Relaxed structures from a DFT study of an O vacancy holding one H in amorphous In-Zn oxide (In:Zn = 1:2)

They can include metastable forms and reference structures, such as a clean host or a free molecule. Learned potentials proposed many of the starting structures, and made any amorphous part.

A periodic cell (HIn24O83Zn48, charge +1), relaxed in HSE06:
156
Lattice="12.459 0 0 0 12.459 0 0 0 12.459" pbc="T T T"
In 12.245 6.792 0.141
O 7.998 12.246 0.072
In 5.326 3.651 0.204
Zn 1.619 4.055 0.157
Zn 1.847 10.919 0.259
Zn 7.954 1.989 0.355
Zn 11.912 1.983 0.371
Zn 2.891 1.648 0.649
O 10.015 2.863 0.668
O 8.331 6.869 0.83
Zn 4.843 9.402 0.785
Zn 11.81 9.612 0.825
In 9.223 4.838 0.933
Zn 8.348 9.06 0.879
In 9.876 12.269 0.925
O 7.31 3.829 0.999
O 11.253 5.397 1.259
O 9.969 10.195 1.336
O 5.277 11.292 1.336
O 1.262 2.487 1.351
O 0.387 11.149 1.44
In 6.226 6.744 1.464
O 3.006 9.818 1.475
O 0.263 8.083 1.796
O 6.465 8.768 1.772
O 3.882 6.955 1.911
Zn 6.97 12.139 1.888
O 11.316 0.921 1.97
Zn 2.23 8.17 2.237
O 8.548 1.136 2.301
O 4.919 3.747 2.426
H 7.831 10.702 2.375
O 3.448 1.098 2.557
In 3.632 11.509 2.587
In 10.194 2.553 2.767
Zn 6.886 4.109 2.927
Zn 12.074 5.007 2.921
Zn 3.637 5.221 2.876
O 9.119 4.472 3.102
O 1.67 4.901 3.062
Zn 9.237 10.183 3.224
In 12.291 11.992 3.155
O 6.927 6.108 3.3
In 1.569 2.689 3.36
Zn 11.664 8.257 3.54
Zn 6.524 9.17 3.616
O 6.318 0.388 3.71
Zn 8.845 6.498 3.714
O 11.977 3.214 3.788
In 4.893 2.104 3.915
O 9.553 8.348 3.959
O 10.115 11.761 3.971
O 2.014 8.013 4.213
O 12.264 10.07 4.202
O 11.855 6.446 4.332
In 8.445 0.555 4.374
O 0.844 0.855 4.444
Zn 1.4 6.155 4.531
O 3.009 11.012 4.457
O 4.049 5.762 4.74
O 3.06 2.868 4.786
O 7.445 10.33 4.8
O 9.67 2.205 4.9
O 6.633 3.422 4.878
Zn 8.607 3.861 5.044
Zn 5.954 6.169 4.954
Zn 3.731 7.73 4.966
O 5.587 8.205 4.966
Zn 1.573 9.79 4.993
Zn 2.608 0.32 5.264
Zn 11.158 11.049 5.467
O 8.93 5.745 5.576
In 6.035 11.763 5.6
O 4.596 0.851 5.683
In 11.757 2.025 5.692
Zn 8.702 9.116 5.735
Zn 3.383 4.413 5.967
In 10.948 5.942 6.148
O 7.799 0.215 6.331
O 1.738 5.636 6.411
O 11.425 3.963 6.587
O 11.496 0.067 6.663
O 10.108 10.024 6.711
Zn 6.141 3.97 6.831
O 6.159 5.951 6.863
O 3.54 8.399 6.895
O 1.139 9.643 6.935
In 5.644 8.506 7.088
O 7.765 8.286 7.204
O 5.293 10.658 7.22
O 2.59 12.298 7.183
O 0.794 2.194 7.294
Zn 0.869 4.145 7.31
O 11.92 7.389 7.343
In 1.664 7.56 7.364
O 4.342 3.545 7.475
Zn 3.12 10.408 7.476
Zn 0.734 0.183 7.623
In 4.046 1.433 7.613
In 8.057 6.243 7.601
Zn 11.749 9.37 7.603
Zn 7.709 1.589 7.734
O 7.882 3.611 7.907
Zn 10.044 3.563 7.998
In 9.71 11.675 7.966
O 9.914 5.559 8.115
O 9.425 1.135 8.474
O 5.976 1.044 8.577
Zn 6.221 11.555 8.721
O 1.635 4.255 9.138
Zn 11.143 6.736 9.077
Zn 7.927 8.987 9.12
O 8.059 10.938 9.122
O 5.843 8.54 9.188
O 11.219 10.591 9.175
O 1.432 7.718 9.373
O 3.196 1.768 9.471
O 11.01 2.991 9.535
O 9.669 8.026 9.474
O 3.051 10.568 9.507
O 0.789 0.366 9.606
In 0.642 2.443 9.56
In 3.72 3.808 9.745
O 7.373 6.226 9.757
In 7.766 4.169 10.079
O 3.672 5.862 10.074
Zn 1.649 9.394 10.088
Zn 2.678 12.447 10.12
Zn 1.592 5.961 10.203
Zn 9.872 1.534 10.328
In 5.444 6.817 10.348
Zn 4.652 9.72 10.262
Zn 6.214 1.695 10.411
O 5.744 3.664 10.411
Zn 10.819 9.273 10.466
O 12.016 6.013 10.601
Zn 12.068 11.726 10.637
O 5.694 11.326 10.655
O 8.126 2.26 10.811
Zn 11.164 4.298 10.978
Zn 7.615 11.001 11.129
In 8.912 7.152 11.239
O 9.337 5.062 11.256
O 7.939 9.081 11.432
O 0.546 10.156 11.422
O 0.251 3.16 11.509
O 10.893 0.441 11.609
O 4.44 8.343 11.66
O 3.36 3.312 12.037
O 10.816 8.233 12.034
O 2.956 12.412 12.093
Zn 4.952 12.333 12.16
O 5.416 5.807 12.311
O 1.719 5.987 12.286
O 5.821 1.583 12.351
Zn 3.523 6.654 12.427
